Relaxed structures: P4/nmm NdOCl(001) on Fd-3m C(100)

2 cells of NdOCl(001) on 5 of C(100), with [1-10] along [01-3]; the film is strained by −1.3% and −1.3% in the plane and +1.7% along its normal. The learned potential PET-MAD placed the film on the substrate, for up to three pairs of terminations. DFT then relaxed up to 6 Å on each side of the interface, with the rest of the substrate held and the rest of the film rigid, and the same atoms of each slab alone.

The interface (80 C, 12 Cl, 10 H, 12 Nd and 12 O atoms), relaxed in r2SCAN+rVV10:
126
Lattice="2.5165 5.0329 0 -5.0329 2.5165 0 0 0 50.4" pbc="T T F"
H -0.246 1.26 7.259
H -2.762 3.776 7.259
H -0.246 3.776 7.259
H -2.762 6.292 7.259
H -0.246 6.293 7.259
H -1.362 1.256 8.024
H -3.878 3.772 8.024
H -1.362 3.772 8.024
H 1.154 3.772 8.024
H -1.362 6.288 8.024
C -2.368 1.259 8.276
C 0.148 1.259 8.276
C -2.368 3.776 8.276
C 0.148 3.776 8.276
C -2.368 6.292 8.276
C -2.522 2.517 9.111
C -0.005 2.517 9.111
C -2.522 5.034 9.111
C -0.005 5.033 9.111
C 2.511 5.034 9.111
C -3.776 2.517 10.01
C -1.26 2.517 10.01
C 1.256 2.517 10.01
C -1.26 5.033 10.01
C 1.256 5.033 10.01
C -1.258 1.258 10.893
C -3.774 3.774 10.893
C -1.258 3.775 10.893
C 1.259 3.775 10.893
C -1.258 6.291 10.893
C -2.517 1.258 11.781
C 0 1.258 11.781
C -2.517 3.774 11.781
C 0 3.774 11.781
C -2.517 6.291 11.781
C 0 0 12.667
C -2.517 2.517 12.667
C 0 2.517 12.667
C -2.517 5.033 12.667
C 0 5.033 12.667
C -3.775 2.517 13.557
C -1.258 2.517 13.557
C 1.258 2.517 13.557
C -1.258 5.033 13.557
C 1.258 5.033 13.557
C -1.258 1.258 14.446
C -3.775 3.775 14.446
C -1.258 3.775 14.446
C 1.258 3.775 14.446
C -1.258 6.291 14.446
C -2.516 1.258 15.336
C 0 1.258 15.336
C -2.517 3.775 15.336
C 0 3.775 15.336
C -2.517 6.291 15.336
C 0 0 16.226
C -2.517 2.517 16.226
C 0 2.517 16.226
C -2.517 5.033 16.226
C 0 5.033 16.226
C -3.775 2.517 17.116
C -1.258 2.517 17.116
C 1.258 2.517 17.116
C -1.258 5.033 17.116
C 1.258 5.033 17.116
C -1.253 1.247 18.013
C -3.78 3.786 18.013
C -1.255 3.772 17.993
C 1.259 3.775 18.012
C -1.259 6.293 17.993
C -0.002 3.732 18.903
C -2.512 3.802 18.859
C -2.514 6.335 18.904
C -0.003 6.261 18.859
C -0.001 1.26 18.96
C -2.514 2.516 19.661
C -0.018 4.941 19.759
C -2.493 5.124 19.758
C -5.014 2.533 19.878
C -0.014 2.501 19.878
C -3.675 2.524 20.694
C -1.353 2.511 20.697
C -1.257 5.035 20.698
C 1.201 4.983 20.765
C -3.725 5.081 20.766
C -1.836 1.243 21.374
C -3.195 3.792 21.366
C -1.81 3.787 21.379
C -0.702 6.284 21.377
C 1.304 3.774 21.618
Cl 0.113 1.191 23.763
Cl -1.126 4.918 23.972
Nd -2.385 2.424 25.232
Nd 1.385 3.683 25.165
O -0.493 3.045 26.416
O -3.027 4.311 26.411
O 0.769 5.568 26.412
O -1.765 6.834 26.405
Nd 0.13 1.164 27.63
Nd -1.13 4.94 27.607
Cl -2.385 2.423 28.963
Cl 1.39 3.681 28.963
Cl 0.13 1.164 30.717
Cl -1.128 4.939 30.717
Nd -2.387 2.422 32.065
Nd 1.388 3.681 32.065
O -0.5 3.053 33.278
O -3.014 4.31 33.28
O 0.761 5.568 33.28
O -1.759 6.827 33.278
Nd 0.131 1.166 34.491
Nd -1.127 4.941 34.491
Cl -2.385 2.423 35.841
Cl 1.39 3.681 35.841
Cl 0.13 1.164 37.595
Cl -1.128 4.939 37.595
Nd -2.389 2.423 38.999
Nd 1.386 3.681 38.999
O -0.497 3.053 40.26
O -3.012 4.31 40.262
O 0.762 5.568 40.262
O -1.755 6.827 40.26
Nd 0.129 1.163 41.529
Nd -1.129 4.938 41.529
Cl -2.388 2.422 42.984
Cl 1.387 3.68 42.984

The strained slab of P4/nmm NdOCl(001) alone (12 Cl, 12 Nd and 12 O atoms), relaxed in r2SCAN+rVV10:
36
Lattice="2.5165 5.0329 0 -5.0329 2.5165 0 0 0 33.6" pbc="T T F"
Cl 0.168 1.176 7.283
Cl -1.09 4.951 7.283
Nd -2.348 2.435 8.715
Nd 1.427 3.693 8.715
O -0.461 3.064 9.923
O -2.977 4.322 9.923
O 0.798 5.58 9.923
O -1.719 6.838 9.923
Nd 0.168 1.176 11.132
Nd -1.09 4.951 11.132
Cl -2.348 2.434 12.484
Cl 1.426 3.692 12.484
Cl 0.166 1.175 14.238
Cl -1.092 4.95 14.238
Nd -2.35 2.434 15.586
Nd 1.425 3.692 15.586
O -0.464 3.064 16.799
O -2.977 4.321 16.801
O 0.797 5.58 16.801
O -1.722 6.839 16.799
Nd 0.168 1.177 18.012
Nd -1.09 4.952 18.012
Cl -2.348 2.434 19.361
Cl 1.426 3.692 19.361
Cl 0.166 1.175 21.116
Cl -1.092 4.95 21.116
Nd -2.352 2.434 22.52
Nd 1.422 3.693 22.52
O -0.46 3.064 23.78
O -2.976 4.322 23.784
O 0.799 5.58 23.784
O -1.719 6.839 23.78
Nd 0.166 1.175 25.05
Nd -1.093 4.949 25.05
Cl -2.351 2.433 26.505
Cl 1.423 3.691 26.505
